Relaxed surfaces of CdPbPdPt (Cmcm)

Miller indices refer to the conventional cell with roughly a = 3.8 Å, b = 19.2 Å, c = 4.2 Å. A slab's termination, or an adsorbate's site, needn't be the most stable one. Unless it was free, the lattice is the bulk crystal's, which may come from another functional.

A (010) slab with H added as an adsorbate (4 Cd, 1 H, 4 Pb, 4 Pd and 4 Pt atoms), relaxed in RPBE with the first 8 atoms held:
17
Lattice="3.8923 4.2256 0 -3.8923 4.2256 0 0 0 22.0683" pbc="T T F"
Pb 0 3.169 5.973
Pb 0 7.395 5.973
Pt -1.946 5.282 6.645
Pt 1.946 5.282 6.645
Cd 0 1.056 8.706
Pd -1.946 3.169 8.66
Pd 1.946 3.169 8.66
Cd 0 5.282 8.706
Cd 0.002 3.169 10.832
Cd -0.002 7.395 10.833
Pd -1.946 5.251 10.919
Pd 1.946 5.313 10.919
Pt 1.944 3.169 12.888
Pt -1.945 3.169 13.023
Pb -0.001 1.055 13.531
Pb -0.001 5.283 13.531
H -1.945 3.169 14.629

A (010) slab with H added as an adsorbate (4 Cd, 1 H, 4 Pb, 4 Pd and 4 Pt atoms), relaxed in RPBE with the first 8 atoms held:
17
Lattice="3.8923 4.2256 0 -3.8923 4.2256 0 0 0 22.0683" pbc="T T F"
Pb 0 3.169 5.973
Pb 0 7.395 5.973
Pt -1.946 5.282 6.645
Pt 1.946 5.282 6.645
Cd 0 1.056 8.706
Pd -1.946 3.169 8.66
Pd 1.946 3.169 8.66
Cd 0 5.282 8.706
Cd 0 3.169 10.729
Cd 0 7.395 10.882
Pd -1.945 5.282 10.969
Pd 1.945 5.282 10.969
Pt -1.525 3.169 13.022
Pt 1.525 3.169 13.022
Pb 0 0.667 13.598
Pb 0 5.67 13.598
H 0 3.168 13.975

A (010) slab with S added as an adsorbate (4 Cd, 4 Pb, 4 Pd, 4 Pt and 1 S atoms), relaxed in RPBE with the first 8 atoms held:
17
Lattice="3.8923 4.2256 0 -3.8923 4.2256 0 0 0 22.0683" pbc="T T F"
Pb 0 3.169 5.973
Pb 0 7.395 5.973
Pt -1.946 5.282 6.645
Pt 1.946 5.282 6.645
Cd 0 1.056 8.706
Pd -1.946 3.169 8.66
Pd 1.946 3.169 8.66
Cd 0 5.282 8.706
Cd 0 3.169 10.754
Cd 0 7.395 10.865
Pd -1.946 5.282 10.952
Pd 1.946 5.282 10.952
Pt -1.607 3.169 13.012
Pt 1.607 3.169 13.012
Pb 0 0.682 13.576
Pb 0 5.656 13.576
S 0 3.169 14.856

A (010) slab with S added as an adsorbate (4 Cd, 4 Pb, 4 Pd, 4 Pt and 1 S atoms), relaxed in RPBE with the first 8 atoms held:
17
Lattice="3.8923 4.2256 0 -3.8923 4.2256 0 0 0 22.0683" pbc="T T F"
Pb 0 3.169 5.973
Pb 0 7.395 5.973
Pt -1.946 5.282 6.645
Pt 1.946 5.282 6.645
Cd 0 1.056 8.706
Pd -1.946 3.169 8.66
Pd 1.946 3.169 8.66
Cd 0 5.282 8.706
Cd -0.031 3.171 10.853
Pd -1.946 5.317 10.862
Pd 1.946 5.261 10.9
Cd 0.031 7.397 10.853
Pt 1.946 3.113 12.85
Pt -1.946 3.229 12.925
Pb -0.075 1.094 13.769
Pb 0.075 5.32 13.769
S 1.946 3.777 15.15

A (010) slab with S added as an adsorbate (4 Cd, 4 Pb, 4 Pd, 4 Pt and 1 S atoms), relaxed in RPBE with the first 8 atoms held:
17
Lattice="3.8923 4.2256 0 -3.8923 4.2256 0 0 0 22.0683" pbc="T T F"
Pb 0 3.169 5.973
Pb 0 7.395 5.973
Pt -1.946 5.282 6.645
Pt 1.946 5.282 6.645
Cd 0 1.056 8.706
Pd -1.946 3.169 8.66
Pd 1.946 3.169 8.66
Cd 0 5.282 8.706
Cd 0.069 3.169 10.885
Pd -1.945 5.253 10.865
Pd 1.948 5.311 10.865
Cd -0.059 7.395 10.862
Pt -1.952 3.169 12.764
Pt 1.978 3.169 12.976
Pb 0.027 1.105 13.968
Pb 0.027 5.234 13.968
S -1.82 3.169 15.115

A (010) slab (4 Cd, 4 Pb, 4 Pd and 4 Pt atoms), relaxed in RPBE with the first 8 atoms held:
16
Lattice="3.8923 4.2256 0 -3.8923 4.2256 0 0 0 22.0683" pbc="T T F"
Pb 0 3.169 5.973
Pb 0 7.395 5.973
Pt -1.946 5.282 6.645
Pt 1.946 5.282 6.645
Cd 0 1.056 8.706
Pd -1.946 3.169 8.66
Pd 1.946 3.169 8.66
Cd 0 5.282 8.706
Cd 0 7.395 10.84
Cd 0 3.169 10.852
Pd -1.946 5.282 10.913
Pd 1.946 5.282 10.913
Pt -1.96 3.169 12.917
Pt 1.96 3.169 12.917
Pb 0 1.065 13.579
Pb 0 5.273 13.579
